Relaxed structures from a DFT study of an interstitial O2 molecule in amorphous In-Ga-Zn oxide (In:Ga:Zn = 1:1:2)

They can include metastable forms and reference structures, such as a clean host or a free molecule. Learned potentials proposed many of the starting structures, and made any amorphous part.

A periodic cell (Ga18In18O92Zn36, net moment 2 μB), relaxed in r2SCAN:
164
Lattice="12.7258 0 0 0 12.7258 0 0 0 12.7258" pbc="T T T"
In 6.62 5.965 0.016
Zn 6.271 10.141 0.02
In 3.526 2.172 0.125
Zn 10.82 7.197 0.094
O 7.232 11.77 0.061
O 4.398 4.038 0.231
Ga 0.7 8.804 0.231
O 9.951 2.405 0.441
O 10.008 12.155 0.421
O 12.495 0.953 0.483
Zn 0.795 5.529 0.566
O 7.628 7.773 0.564
O 2.354 8.411 0.813
O 12.39 10.294 0.756
O 12.601 7.29 0.943
Ga 8.339 3.111 1.015
O 7.033 1.795 1.145
In 1.037 12.067 1.111
O 2.284 1.148 1.421
O 12.31 4.272 1.37
Zn 3.612 9.675 1.518
O 2.566 5.474 1.583
O 9.536 9.712 1.644
Zn 8.506 11.535 1.551
Zn 10.785 0.857 1.705
Zn 0.453 2.465 1.774
O 5.627 9.713 1.861
O 5.649 5.847 1.951
Ga 8.815 8.047 2.001
Ga 4.242 4.635 2.089
O 10.268 6.855 2.064
Zn 10.706 4.915 2.359
Zn 2.409 7.225 2.397
O 2.453 10.964 2.421
O 8.939 4.046 2.501
O 4.457 2.775 2.643
In 11.206 10.621 2.592
O 5.025 12.643 2.732
Zn 6.042 1.523 2.845
Zn 12.056 7.46 2.841
Zn 3.17 0.061 2.854
In 5.768 7.724 2.873
O 11.685 1.944 3.019
O 0.028 12.041 2.982
O 10.037 12.261 3.116
O 3.777 8.249 3.227
Ga 5.805 11.058 3.172
O 7.548 11.538 3.258
O 1.49 2.842 3.498
O 7.756 7.845 3.457
O 11.999 9.115 3.768
O 1.031 6.86 3.867
Ga 3.276 2.932 4.043
O 3.477 4.818 3.99
Ga 8.065 3.735 4.061
In 1.067 4.783 4.091
O 11.609 4.819 4.147
Zn 0.253 0.971 4.215
O 7.284 2.057 4.182
In 1.171 10.727 4.223
Ga 8.926 11.704 4.438
Zn 10.978 2.918 4.49
O 2.102 0.036 4.554
O 7.005 4.989 4.793
O 5.288 10.374 4.756
O 5.594 7.368 5.073
Zn 4.391 5.859 5.338
In 4.021 8.799 5.308
O 9.282 3.149 5.394
In 7.689 6.906 5.368
O 1.978 9.266 5.433
O 9.424 10.237 5.424
Zn 11.003 5.849 5.632
O 3.371 2.317 5.741
Ga 1.353 7.503 5.682
O 12.394 10.921 5.698
O 12.061 1.849 5.824
O 9.758 7.268 5.784
In 11.227 9.146 5.828
Ga 8.065 1.74 5.926
O 8.858 0.072 5.959
Ga 2.991 0.528 6.089
O 1.333 4.578 6.137
O 2.995 7.037 6.413
O 12.392 7.348 6.401
Zn 6.409 4.043 6.476
Zn 5.707 11.104 6.479
O 4.674 12.686 6.593
Zn 10.656 1.035 6.842
O 6.591 2.174 6.914
Zn 0.079 3.327 6.913
O 4.798 4.903 6.946
O 11.063 4.594 7.215
In 3.023 3.822 7.301
O 4.474 9.653 7.264
Zn 0.238 11.662 7.34
O 7.933 4.87 7.421
O 7.513 7.476 7.423
In 9.169 10.985 7.392
O 1.912 12.713 7.456
Zn 9.373 7.678 7.745
O 7.107 10.472 7.669
Ga 5.414 1.1 7.843
O 9.171 2.006 7.801
Ga 9.408 3.885 7.863
Zn 6.158 8.741 7.859
O 11.114 12.213 7.879
O 10.401 9.337 7.954
Zn 11.964 6.193 8.095
Zn 3.525 6.704 8.346
O 1.386 2.914 8.393
In 2.904 10.221 8.415
O 4.068 2.148 8.482
O 0.892 10.3 8.598
O 11.773 2.17 8.696
In 6.783 5.868 8.889
O 5.319 7.354 8.982
O 6.364 0.196 9.1
Zn 8.104 1.057 9.171
O 3.232 4.947 9.178
O 0.705 6.008 9.162
O 10.471 6.942 9.203
In 2.343 1.101 9.254
O 11.478 3.172 9.328
O 8.87 11.896 9.345
O 2.957 8.383 9.611
Zn 6.984 11.134 9.594
O 9.203 4.146 9.73
O 3.399 11.833 9.738
Ga 10.684 12.213 9.664
Zn 11.036 8.86 9.881
Zn 4.394 3.534 9.973
O 6.134 4.202 9.968
In 1.391 4.254 10.136
O 0.678 0.292 10.259
Zn 1.387 7.347 10.331
Ga 9.614 5.797 10.428
O 7.913 6.576 10.616
O 11.345 10.775 10.569
In 0.739 10.881 10.575
O 10.775 0.972 10.695
In 4.758 8.446 10.739
O 6.736 9.549 10.748
Zn 7.669 3.446 10.781
O 2.864 2.58 10.888
O 0.371 8.793 11.129
O 7.744 1.496 11.161
Ga 12.462 1.364 11.405
O 0.042 3.17 11.432
Zn 8.167 8.369 11.418
Ga 3.75 11.712 11.536
O 1.718 5.793 11.625
O 10.08 8.623 11.667
O 10.637 5.544 11.897
Zn 9.402 0.86 12.009
O 4.926 6.856 12.003
O 4.425 10.092 12.089
O 2.02 11.387 12.148
O 4.712 0.502 12.172
Ga 6.558 0.696 12.427
Zn 11.21 3.792 12.442
Zn 3.459 5.707 12.374
Zn 10.581 10.409 12.427
O 7.793 4.333 12.518

A periodic cell (Ga18In18O92Zn36, net moment 2 μB), relaxed in HSE06:
164
Lattice="12.7258 0 0 0 12.7258 0 0 0 12.7258" pbc="T T T"
Zn 6.239 10.173 0.018
In 3.51 2.153 0.088
In 6.625 5.97 0.064
Zn 10.827 7.199 0.086
O 7.224 11.781 0.074
Ga 0.715 8.82 0.241
O 4.378 3.999 0.259
O 9.945 2.414 0.434
O 10.006 12.155 0.414
O 12.51 0.956 0.489
Zn 0.806 5.546 0.572
O 7.649 7.752 0.569
O 2.352 8.424 0.848
O 12.398 10.304 0.761
O 12.605 7.306 0.937
Ga 8.339 3.112 1.016
O 7.033 1.801 1.142
In 1.048 12.078 1.119
O 2.302 1.151 1.413
O 12.302 4.285 1.354
Zn 8.515 11.522 1.549
O 2.579 5.483 1.576
Zn 3.604 9.669 1.577
O 9.547 9.705 1.648
Zn 10.791 0.851 1.7
Zn 0.435 2.485 1.78
O 5.62 9.716 1.868
O 5.625 5.856 1.96
Ga 8.821 8.048 2.007
Ga 4.231 4.622 2.099
O 10.27 6.86 2.058
Zn 10.701 4.922 2.357
Zn 2.416 7.217 2.412
O 2.447 10.983 2.432
O 8.935 4.041 2.503
In 11.214 10.619 2.583
O 4.467 2.794 2.701
Zn 6.036 1.535 2.845
Zn 12.055 7.473 2.832
O 5.036 12.64 2.767
Zn 3.181 0.07 2.853
In 5.765 7.724 2.888
O 11.681 1.941 3.019
O 0.028 12.037 2.981
O 10.043 12.244 3.108
O 3.789 8.245 3.237
Ga 5.817 11.056 3.184
O 7.559 11.517 3.262
O 1.485 2.868 3.494
O 7.748 7.836 3.45
O 11.973 9.119 3.766
O 1.022 6.854 3.866
O 3.445 4.838 3.99
Ga 3.26 2.958 4.062
Ga 8.067 3.733 4.065
In 1.054 4.789 4.111
O 11.606 4.821 4.146
Zn 0.25 0.979 4.214
O 7.288 2.062 4.181
In 1.174 10.754 4.228
Ga 8.935 11.703 4.433
Zn 10.978 2.92 4.492
O 2.099 0.047 4.556
O 7.027 4.993 4.805
O 5.298 10.363 4.761
O 5.591 7.371 5.073
Zn 4.367 5.873 5.34
In 4.022 8.805 5.307
O 9.278 3.143 5.392
In 7.685 6.907 5.357
O 1.987 9.265 5.377
O 9.44 10.253 5.43
Zn 10.997 5.841 5.641
O 3.343 2.327 5.747
Ga 1.349 7.525 5.665
O 12.418 10.895 5.711
O 12.048 1.852 5.826
O 9.754 7.264 5.762
In 11.227 9.152 5.819
O 8.857 0.078 5.946
Ga 8.058 1.743 5.92
Ga 2.973 0.544 6.096
O 1.327 4.58 6.141
O 2.985 7.062 6.409
O 12.394 7.363 6.394
Zn 6.397 4.05 6.489
Zn 5.681 11.107 6.485
O 4.65 12.69 6.596
Zn 10.635 1.014 6.819
O 6.582 2.168 6.901
Zn 0.075 3.328 6.909
O 4.763 4.886 6.923
O 11.056 4.595 7.226
In 3.001 3.816 7.303
O 4.465 9.645 7.266
O 7.92 4.86 7.442
O 7.517 7.465 7.4
In 9.161 10.981 7.385
Zn 0.251 11.653 7.351
O 1.87 0.056 7.451
Zn 9.378 7.669 7.716
O 7.107 10.468 7.658
Ga 5.405 1.102 7.834
O 9.167 2.006 7.799
Zn 6.166 8.729 7.833
Ga 9.398 3.882 7.867
O 10.384 9.34 7.938
O 11.112 12.205 7.872
Zn 11.981 6.204 8.09
Zn 3.552 6.693 8.335
O 1.369 2.93 8.404
O 4.055 2.138 8.474
In 2.938 10.178 8.473
O 0.938 10.311 8.612
O 11.766 2.113 8.713
In 6.805 5.873 8.907
O 5.344 7.35 8.981
O 6.36 0.189 9.078
Zn 8.095 1.048 9.169
In 2.327 1.112 9.245
O 3.219 4.944 9.163
O 0.68 6.004 9.204
O 10.473 6.949 9.185
O 11.455 3.1 9.309
O 8.875 11.89 9.33
O 2.992 8.354 9.627
Zn 6.99 11.124 9.579
O 9.214 4.149 9.732
O 3.392 11.827 9.734
Ga 10.685 12.201 9.653
Zn 4.395 3.538 9.936
O 6.139 4.198 9.941
Zn 11.001 8.87 9.861
In 1.393 4.257 10.14
O 0.695 0.291 10.275
Ga 9.631 5.803 10.41
Zn 1.402 7.34 10.354
O 7.938 6.581 10.595
O 11.359 10.768 10.551
In 0.745 10.887 10.579
O 10.791 0.94 10.704
In 4.79 8.421 10.746
Zn 7.667 3.468 10.789
O 6.741 9.544 10.754
O 2.865 2.576 10.873
O 0.421 8.814 11.146
O 7.738 1.501 11.159
Ga 12.471 1.357 11.414
O 0.039 3.16 11.412
Zn 8.169 8.357 11.427
Ga 3.743 11.707 11.529
O 1.739 5.776 11.629
O 10.085 8.633 11.659
O 10.629 5.55 11.889
Zn 9.405 0.871 12.005
O 4.954 6.823 11.986
O 4.423 10.084 12.048
O 4.714 0.495 12.166
O 2.018 11.401 12.152
Ga 6.558 0.704 12.43
Zn 11.22 3.799 12.424
Zn 3.478 5.686 12.388
Zn 10.602 10.415 12.419
O 7.767 4.336 12.535

A periodic cell (Ga18In18O92Zn36, charge -1, net moment 1 μB), relaxed in r2SCAN:
164
Lattice="12.7258 0 0 0 12.7258 0 0 0 12.7258" pbc="T T T"
In 6.62 6.045 0.01
In 3.496 2.196 0.1
Zn 10.822 7.266 0.097
O 4.37 4.061 0.185
Ga 0.701 8.858 0.248
Zn 6.284 10.252 0.266
O 12.503 1.046 0.391
O 9.912 2.452 0.416
Zn 0.76 5.558 0.526
O 7.601 7.864 0.517
O 9.978 12.24 0.453
O 12.377 10.351 0.723
O 2.356 8.458 0.841
O 6.81 12.026 0.827
Ga 8.332 3.21 1.013
O 12.609 7.331 0.951
In 1.015 12.117 1.056
O 6.931 2.028 1.163
O 12.285 4.29 1.322
O 2.268 1.162 1.413
O 2.547 5.486 1.522
Zn 10.778 0.907 1.659
Zn 0.424 2.503 1.749
O 9.541 9.749 1.668
Zn 8.508 11.628 1.675
Zn 3.537 9.63 1.779
O 5.616 5.881 1.934
Ga 4.212 4.659 2.042
Ga 8.785 8.089 1.971
O 5.513 9.725 1.981
O 10.254 6.902 2.059
Zn 10.715 4.961 2.346
Zn 2.36 7.19 2.392
O 2.404 11.017 2.446
O 8.946 4.115 2.509
O 4.418 2.821 2.611
In 11.212 10.663 2.568
Zn 12.033 7.49 2.842
Zn 3.123 0.106 2.864
Zn 6.025 1.594 2.853
In 5.721 7.727 2.924
O 0.009 12.091 2.946
O 4.968 0.032 3.039
O 11.668 1.961 2.993
O 9.993 12.282 3.099
Ga 5.768 11.138 3.235
O 3.706 8.183 3.303
O 7.732 7.845 3.432
O 7.531 11.427 3.433
O 1.458 2.855 3.478
O 12.034 9.158 3.745
O 0.986 6.847 3.863
Ga 3.25 2.956 4.017
O 3.419 4.844 3.968
Ga 8.087 3.776 4.072
In 1.029 4.774 4.146
Zn 0.25 1.006 4.204
O 7.307 2.097 4.179
O 11.581 4.826 4.161
In 1.148 10.747 4.222
Zn 10.969 2.914 4.476
Ga 8.961 11.714 4.48
O 2.045 0.049 4.567
O 7.051 5.022 4.847
O 5.136 10.377 4.751
O 5.58 7.353 5.082
Zn 4.382 5.83 5.335
O 9.303 3.179 5.394
In 7.687 6.966 5.372
In 4.009 8.77 5.409
O 1.96 9.272 5.444
O 9.503 10.229 5.403
O 3.344 2.307 5.701
Zn 10.977 5.798 5.695
Ga 1.339 7.513 5.659
O 12.398 10.922 5.703
O 12.06 1.881 5.822
O 9.767 7.254 5.793
In 11.264 9.129 5.823
Ga 8.105 1.764 5.909
O 8.954 0.127 5.954
Ga 3.006 0.514 6.062
O 1.287 4.534 6.176
O 2.962 7.008 6.398
O 12.387 7.336 6.394
Zn 5.7 11.096 6.426
Zn 6.464 4.064 6.524
O 4.697 12.707 6.552
Zn 10.699 1.064 6.88
O 6.652 2.181 6.931
O 4.768 4.799 6.882
Zn 12.718 3.32 7.014
In 2.973 3.763 7.284
O 11.106 4.568 7.332
O 4.511 9.662 7.333
In 9.226 10.992 7.34
Zn 0.289 11.649 7.336
O 7.515 7.475 7.429
O 7.987 4.832 7.532
O 7.168 10.539 7.496
O 1.96 12.681 7.45
Ga 5.412 1.126 7.804
O 9.256 2.023 7.85
Zn 9.368 7.681 7.76
O 11.227 12.254 7.871
Ga 9.47 3.868 8.009
Zn 6.252 8.792 8.048
O 10.429 9.333 7.957
Zn 11.987 6.244 8.129
Zn 3.418 6.657 8.334
O 4.028 2.138 8.448
O 1.256 2.854 8.429
In 2.92 10.262 8.441
O 0.901 10.31 8.635
In 6.747 5.858 8.892
O 5.21 7.214 8.877
O 6.351 0.251 9.076
O 3.203 4.873 9.144
O 0.819 6.099 9.069
O 8.923 11.999 9.149
Zn 8.089 1.099 9.166
O 10.472 6.928 9.198
In 2.317 1.087 9.257
Zn 6.961 11.169 9.445
O 2.953 8.425 9.629
Ga 10.704 12.264 9.624
O 3.381 11.889 9.743
O 6.144 4.134 9.933
O 9.348 4.089 9.865
Zn 11.032 8.9 9.881
Zn 4.385 3.506 9.961
O 6.713 9.283 10.019
In 1.348 4.284 10.086
O 0.641 0.298 10.263
Zn 1.395 7.407 10.339
Ga 9.616 5.82 10.46
O 10.724 1.085 10.575
O 7.899 6.568 10.599
In 4.813 8.435 10.628
O 11.303 10.834 10.593
In 0.716 10.904 10.609
Zn 7.686 3.467 10.808
O 2.81 2.587 10.874
O 0.357 8.822 11.147
O 7.692 1.512 11.217
O 12.598 3.268 11.215
Ga 12.405 1.462 11.297
Zn 8.104 8.438 11.257
O 7.932 11.524 11.299
Ga 3.813 11.723 11.519
O 1.689 5.815 11.59
O 10.073 8.583 11.607
O 10.646 5.611 11.926
O 4.918 6.872 11.948
O 4.734 10.179 11.866
Zn 9.399 0.884 11.958
O 8.17 10.423 12.031
O 4.695 0.563 12.151
O 2.087 11.347 12.159
Zn 3.446 5.731 12.32
Zn 11.146 3.825 12.382
Zn 10.419 10.426 12.414
Ga 6.527 0.781 12.541
O 7.826 4.438 12.504

A periodic cell (Ga18In18O92Zn36, charge -1, net moment 1 μB), relaxed in HSE06:
164
Lattice="12.7258 0 0 0 12.7258 0 0 0 12.7258" pbc="T T T"
In 6.625 6.048 0.048
In 3.473 2.173 0.065
Zn 10.831 7.262 0.087
O 4.345 4.017 0.214
Ga 0.717 8.87 0.261
Zn 6.224 10.289 0.272
O 12.519 1.048 0.395
O 9.906 2.461 0.413
O 9.986 12.242 0.443
Zn 0.773 5.572 0.536
O 7.616 7.845 0.523
O 12.388 10.359 0.733
O 6.841 12.024 0.78
O 12.613 7.344 0.947
O 2.354 8.466 0.879
Ga 8.329 3.207 1.018
In 1.025 12.128 1.067
O 6.935 2.023 1.17
O 12.277 4.301 1.308
O 2.286 1.164 1.41
O 2.561 5.493 1.519
Zn 10.786 0.903 1.654
O 9.555 9.742 1.671
Zn 8.522 11.613 1.662
Zn 0.404 2.522 1.756
Zn 3.527 9.627 1.834
O 5.596 5.884 1.939
Ga 8.789 8.092 1.977
O 5.513 9.721 1.994
Ga 4.204 4.643 2.051
O 10.255 6.907 2.053
Zn 10.709 4.966 2.344
Zn 2.369 7.181 2.41
O 8.942 4.108 2.512
O 2.397 11.029 2.457
In 11.221 10.661 2.565
O 4.431 2.84 2.675
Zn 12.032 7.504 2.834
Zn 3.139 0.107 2.866
Zn 6.017 1.599 2.865
In 5.721 7.718 2.936
O 0.011 12.088 2.948
O 4.986 0.012 3.017
O 11.664 1.959 2.996
O 10.003 12.268 3.091
O 3.721 8.173 3.315
Ga 5.784 11.127 3.251
O 7.725 7.838 3.427
O 7.543 11.423 3.424
O 1.45 2.88 3.477
O 12.014 9.164 3.747
O 0.979 6.842 3.865
Ga 3.231 2.983 4.038
O 3.384 4.864 3.972
Ga 8.086 3.776 4.075
Zn 0.25 1.016 4.206
O 7.307 2.104 4.181
In 1.016 4.781 4.17
O 11.578 4.83 4.159
In 1.151 10.771 4.227
Zn 10.972 2.918 4.482
Ga 8.967 11.721 4.47
O 2.049 0.059 4.567
O 5.153 10.365 4.76
O 7.067 5.027 4.854
O 5.577 7.352 5.082
Zn 4.356 5.844 5.338
O 9.297 3.174 5.391
In 7.68 6.966 5.367
In 4.013 8.774 5.409
O 1.974 9.273 5.393
O 9.519 10.253 5.406
Ga 1.333 7.538 5.643
O 3.317 2.316 5.707
Zn 10.964 5.796 5.694
O 12.427 10.897 5.718
O 12.049 1.885 5.826
O 9.758 7.254 5.773
In 11.263 9.142 5.818
O 8.946 0.132 5.941
Ga 8.098 1.768 5.904
Ga 2.991 0.529 6.071
O 1.278 4.53 6.183
O 2.95 7.031 6.396
O 12.387 7.357 6.387
Zn 5.674 11.097 6.442
Zn 6.448 4.07 6.529
O 4.678 12.713 6.552
Zn 10.684 1.056 6.877
O 6.642 2.179 6.917
O 4.736 4.783 6.861
Zn 12.709 3.318 7.024
In 2.954 3.755 7.286
O 11.092 4.575 7.33
O 4.5 9.65 7.337
In 9.21 10.994 7.332
Zn 0.303 11.645 7.35
O 1.926 0.018 7.447
O 7.517 7.466 7.412
O 7.971 4.824 7.544
O 7.165 10.533 7.487
Zn 9.37 7.679 7.732
Ga 5.406 1.129 7.794
O 9.248 2.027 7.849
O 10.41 9.343 7.939
O 11.239 12.258 7.867
Ga 9.459 3.867 8.008
Zn 6.261 8.779 8.048
Zn 11.99 6.253 8.118
Zn 3.45 6.642 8.319
O 4.02 2.13 8.441
O 1.25 2.864 8.439
In 2.948 10.217 8.495
O 0.943 10.318 8.649
In 6.769 5.856 8.91
O 5.231 7.194 8.881
O 6.346 0.245 9.056
O 3.184 4.869 9.129
O 0.78 6.089 9.114
O 8.934 11.998 9.132
In 2.306 1.092 9.249
Zn 8.087 1.084 9.164
O 10.467 6.937 9.181
Zn 6.947 11.16 9.426
O 2.983 8.391 9.641
Ga 10.709 12.26 9.609
O 3.376 11.881 9.737
Zn 4.382 3.508 9.925
O 6.143 4.134 9.922
O 9.343 4.096 9.859
Zn 10.989 8.915 9.861
O 6.698 9.272 10.019
In 1.342 4.285 10.087
O 0.657 0.295 10.276
Ga 9.628 5.824 10.442
Zn 1.406 7.395 10.359
O 10.739 1.066 10.577
O 7.916 6.562 10.588
In 4.834 8.402 10.634
O 11.317 10.832 10.575
In 0.72 10.909 10.612
Zn 7.678 3.483 10.819
O 2.81 2.578 10.858
O 7.688 1.514 11.217
O 12.605 3.255 11.21
O 0.412 8.843 11.167
Ga 12.412 1.453 11.3
Zn 8.103 8.421 11.272
O 7.967 11.482 11.274
Ga 3.802 11.722 11.51
O 1.709 5.793 11.595
O 10.085 8.591 11.602
O 4.723 10.174 11.833
O 10.637 5.612 11.916
O 4.94 6.844 11.943
Zn 9.408 0.9 11.955
O 8.201 10.426 12.005
O 4.694 0.555 12.147
O 2.082 11.368 12.162
Zn 3.461 5.707 12.336
Zn 11.155 3.83 12.367
Zn 10.451 10.428 12.413
Ga 6.522 0.799 12.544
O 7.797 4.435 12.524

A periodic cell (Ga18In18O92Zn36, charge -2), relaxed in r2SCAN:
164
Lattice="12.7258 0 0 0 12.7258 0 0 0 12.7258" pbc="T T T"
In 6.601 6.084 0.006
In 3.581 2.165 0.089
Zn 10.768 7.336 0.104
O 4.364 4.074 0.168
Ga 0.657 8.89 0.246
Zn 6.248 10.214 0.338
O 12.489 1.069 0.415
O 9.919 2.506 0.412
Zn 0.727 5.596 0.514
O 7.566 7.892 0.545
O 9.847 12.309 0.453
O 12.374 10.394 0.727
O 2.304 8.465 0.849
O 12.561 7.362 0.948
Ga 8.296 3.194 0.988
O 6.992 1.905 1.098
In 1.016 12.134 1.064
O 6.589 11.982 1.2
O 12.258 4.331 1.33
O 2.315 1.139 1.385
O 2.519 5.491 1.501
Zn 10.727 0.925 1.661
Zn 0.374 2.532 1.742
O 9.513 9.766 1.662
Zn 8.428 11.598 1.73
Zn 3.505 9.616 1.787
O 5.589 5.903 1.931
Ga 4.19 4.678 2.019
Ga 8.748 8.113 1.992
O 5.455 9.682 2.03
O 10.221 6.929 2.072
Zn 10.672 4.984 2.34
Zn 2.318 7.186 2.383
O 8.905 4.132 2.48
In 11.199 10.675 2.532
O 2.395 11.026 2.455
O 4.424 2.845 2.576
Zn 6.031 1.573 2.767
Zn 11.999 7.515 2.848
Zn 3.125 0.109 2.871
O 12.712 12.112 2.947
O 11.627 1.976 2.996
In 5.693 7.734 2.953
O 9.961 12.277 3.092
Ga 5.771 11.211 3.171
O 4.932 0.116 3.277
O 3.657 8.141 3.325
O 1.444 2.858 3.439
O 7.713 7.843 3.456
O 7.531 11.306 3.567
O 12.003 9.187 3.753
O 0.942 6.846 3.858
Ga 3.245 2.952 3.98
Ga 8.052 3.805 4.048
O 3.387 4.845 3.95
O 7.305 2.111 4.115
In 1.001 4.769 4.131
Zn 0.219 1.02 4.204
O 11.547 4.841 4.16
In 1.126 10.771 4.222
Zn 10.932 2.934 4.479
Ga 8.978 11.723 4.517
O 2.007 0.065 4.572
O 5.078 10.412 4.697
O 7.025 5.05 4.838
O 5.555 7.374 5.107
Zn 4.335 5.858 5.313
O 9.262 3.211 5.384
In 7.664 6.986 5.402
In 3.98 8.808 5.394
O 1.92 9.28 5.435
O 9.521 10.262 5.471
Ga 1.311 7.522 5.646
O 3.31 2.322 5.673
Zn 10.955 5.823 5.694
O 12.397 10.96 5.718
O 12.029 1.908 5.822
O 9.744 7.274 5.819
Ga 8.064 1.785 5.852
In 11.271 9.171 5.857
O 8.953 0.174 5.962
Ga 3.006 0.522 6.044
O 1.253 4.541 6.163
O 2.931 7.022 6.387
O 12.365 7.359 6.4
Zn 5.699 11.11 6.357
Zn 6.437 4.116 6.528
O 4.684 12.719 6.554
Zn 10.657 1.108 6.895
O 6.621 2.227 6.866
O 4.724 4.821 6.857
Zn 12.686 3.34 7.025
In 2.945 3.772 7.265
O 11.075 4.596 7.338
O 4.478 9.694 7.312
Zn 0.28 11.703 7.348
O 7.498 7.54 7.449
In 9.188 11.023 7.393
O 7.96 4.893 7.527
O 7.132 10.607 7.507
O 1.972 12.699 7.455
Ga 5.409 1.163 7.769
Zn 9.354 7.736 7.775
O 9.237 2.07 7.877
O 11.228 12.311 7.887
Ga 9.43 3.91 8.023
O 10.427 9.373 7.995
Zn 11.939 6.269 8.144
Zn 6.221 8.864 8.054
Zn 3.408 6.672 8.313
O 4.016 2.169 8.419
O 1.235 2.866 8.433
In 2.902 10.299 8.438
O 0.881 10.354 8.648
In 6.741 5.929 8.909
O 5.178 7.251 8.866
O 6.35 0.319 9.041
O 3.174 4.891 9.129
O 0.78 6.112 9.069
Zn 8.091 1.133 9.205
O 10.442 6.97 9.221
O 8.922 12.018 9.204
In 2.335 1.097 9.266
Zn 6.943 11.249 9.525
O 2.917 8.45 9.619
Ga 10.699 12.31 9.635
O 3.39 11.893 9.759
Zn 4.373 3.531 9.94
O 6.117 4.195 9.909
O 9.3 4.159 9.873
Zn 11.012 8.941 9.923
O 6.639 9.332 10.006
In 1.334 4.304 10.078
O 0.656 0.331 10.287
Zn 1.367 7.431 10.325
Ga 9.564 5.882 10.484
O 10.746 1.131 10.586
O 7.857 6.644 10.632
In 4.771 8.459 10.633
In 0.68 10.928 10.625
O 11.273 10.887 10.632
Zn 7.627 3.497 10.811
O 2.836 2.583 10.874
O 0.305 8.832 11.139
O 7.69 1.579 11.186
O 12.605 3.303 11.244
Ga 12.418 1.494 11.319
Zn 8.02 8.575 11.287
O 7.466 11.761 11.427
Ga 3.803 11.697 11.54
O 1.665 5.84 11.579
O 10 8.654 11.622
Zn 9.379 0.978 11.931
O 10.612 5.669 11.94
O 4.889 6.875 11.93
O 4.662 10.134 11.951
O 7.955 10.546 12.121
O 4.734 0.498 12.16
O 2.061 11.342 12.159
Zn 3.423 5.727 12.299
Zn 11.127 3.882 12.373
Zn 10.176 10.517 12.366
Ga 6.614 0.514 12.521
O 7.779 4.455 12.514
